Relaxed structures from a DFT study of interstitial Fe in GaN (P63mc)

They can include metastable forms, forms that only their symmetry keeps from distorting, and reference structures, such as a clean host or a free molecule. Many lattices were held, and may come from another functional. Learned potentials proposed many of the starting structures, and made any amorphous part.

A supercell with the defect (1 Fe, 78 Ga and 78 N atoms, charge +1, net moment 3 μB), relaxed in HSE06:
157
Lattice="11.1438 -2.7574 5.1846 -1.592 -8.2721 10.3692 6.3679 -5.5148 -10.3692" pbc="T T T"
N 7.953 -6.442 -8.418
Ga 6.36 -7.359 -7.778
N 6.366 -7.354 -5.825
N 9.549 -7.351 -5.82
N 12.733 -7.356 -5.826
N 4.775 -4.596 -5.823
Ga 6.379 -9.19 -5.186
Ga 4.78 -6.431 -5.185
Ga 7.953 -6.432 -5.19
Ga 11.145 -6.445 -5.178
N 6.368 -9.188 -3.232
N 9.553 -9.182 -3.222
N 12.741 -9.189 -3.232
N 15.918 -9.191 -3.233
N 4.781 -6.432 -3.231
N 7.952 -6.425 -3.239
N 11.152 -6.43 -3.233
N 3.188 -3.673 -3.232
N 6.364 -3.673 -3.231
Ga 4.782 -10.112 -2.593
Ga 7.956 -10.105 -2.609
Ga 11.151 -10.105 -2.608
Ga 14.331 -10.111 -2.594
Ga 12.738 -7.354 -2.591
Ga 15.91 -7.357 -2.592
Ga 6.368 -7.349 -2.594
Ga 9.55 -7.322 -2.632
Ga 4.776 -4.594 -2.592
Ga 7.954 -4.588 -2.596
N 6.285 -12.914 -0.678
N 9.551 -7.261 -0.674
N 4.773 -10.112 -0.638
N 7.949 -10.104 -0.64
N 11.155 -10.104 -0.64
N 14.333 -10.113 -0.638
N 3.186 -7.353 -0.636
N 6.369 -7.349 -0.638
N 12.737 -7.35 -0.637
N 4.774 -4.594 -0.639
N 7.955 -4.577 -0.642
N 11.152 -4.582 -0.646
N 3.179 -1.839 -0.638
Ga 7.82 -12.027 -0.111
Ga 11.282 -12.027 -0.109
Ga 9.553 -9.032 -0.11
Ga 4.731 -11.949 0
Ga 14.37 -11.946 0.001
Ga 3.182 -9.189 0.004
Ga 6.353 -9.182 0.002
Ga 12.752 -9.183 0.003
Ga 4.773 -6.429 0.002
Ga 7.937 -6.399 0.001
Ga 11.168 -6.402 0
Ga 14.333 -6.432 0
Ga 3.183 -3.679 0.001
Ga 6.362 -3.672 0.001
Ga 9.557 -3.679 -0.004
Ga 1.571 -0.955 0
Fe 9.551 -11.031 1.003
N 4.765 -11.95 1.949
N 11.148 -6.433 1.949
N 9.552 -3.68 1.949
N 9.547 -14.733 1.955
N 7.928 -11.966 1.974
N 11.175 -11.965 1.978
N 14.337 -11.948 1.953
N 3.177 -9.189 1.954
N 6.343 -9.177 1.956
N 9.552 -9.159 1.976
N 12.76 -9.18 1.956
N 1.596 -6.433 1.966
N 4.771 -6.43 1.957
N 7.955 -6.43 1.951
N 3.182 -3.68 1.956
N 6.366 -3.68 1.952
Ga 6.338 -12.882 2.599
Ga 12.763 -12.884 2.6
Ga 4.756 -10.112 2.594
Ga 14.346 -10.111 2.597
Ga 3.185 -7.354 2.599
Ga 6.359 -7.339 2.597
Ga 9.551 -7.327 2.599
Ga 12.746 -7.339 2.597
Ga 1.592 -4.596 2.597
Ga 4.774 -4.594 2.595
Ga 7.959 -4.59 2.591
Ga 11.141 -4.595 2.589
Ga 3.172 -1.852 2.597
Ga 6.373 -1.851 2.593
Ga 9.55 -12.948 2.651
Ga 7.888 -10.07 2.652
Ga 11.216 -10.069 2.654
N 14.308 -15.631 4.541
N 6.362 -12.867 4.545
N 12.74 -12.87 4.549
N 1.595 -10.113 4.544
N 4.772 -10.113 4.545
N 9.552 -7.355 4.547
N 12.737 -7.353 4.547
N 7.957 -4.598 4.542
N 11.128 -4.611 4.542
N 9.552 -12.873 4.571
N 7.955 -10.11 4.572
N 11.151 -10.106 4.576
N 3.187 -7.353 4.553
N 6.368 -7.353 4.55
N 1.601 -4.594 4.553
N 4.777 -4.594 4.551
Ga 12.726 -14.711 5.188
Ga 7.95 -11.955 5.19
Ga 11.153 -11.952 5.195
Ga 4.77 -11.949 5.187
Ga 3.183 -9.193 5.183
Ga 6.355 -9.189 5.192
Ga 9.551 -9.185 5.193
Ga 12.751 -9.184 5.204
Ga 1.595 -6.434 5.183
Ga 4.776 -6.432 5.184
Ga 7.963 -6.432 5.178
Ga 11.142 -6.443 5.188
Ga 3.187 -3.675 5.185
Ga 6.369 -3.677 5.181
Ga 9.546 -3.681 5.184
N 12.732 -14.707 7.138
N 7.959 -11.952 7.139
N 11.146 -11.946 7.14
N 3.184 -9.191 7.138
N 6.367 -9.203 7.136
N 9.552 -9.193 7.142
N 1.585 -6.437 7.146
N 4.785 -6.438 7.147
N 7.972 -6.432 7.129
N 11.147 -6.437 7.139
Ga -0.025 -7.369 7.733
Ga 6.396 -7.367 7.737
Ga 9.555 -12.863 7.772
Ga 12.734 -12.868 7.777
Ga 1.593 -10.11 7.774
Ga 4.773 -10.111 7.776
Ga 7.964 -10.117 7.773
Ga 11.146 -10.11 7.778
Ga 3.184 -7.359 7.76
Ga 9.559 -7.354 7.774
N 4.775 -10.106 9.732
N 7.971 -10.121 9.723
N 11.151 -10.109 9.733
N 3.184 -7.361 9.73
N 6.451 -7.397 9.693
N 9.572 -7.355 9.725
Ga 11.15 -11.947 10.358
Ga 3.18 -9.202 10.372
Ga 6.386 -9.226 10.367
Ga 9.555 -9.191 10.358
N 11.143 -11.959 12.312
N 6.368 -9.198 12.318
N 9.54 -9.189 12.312
Ga 7.958 -10.118 12.957
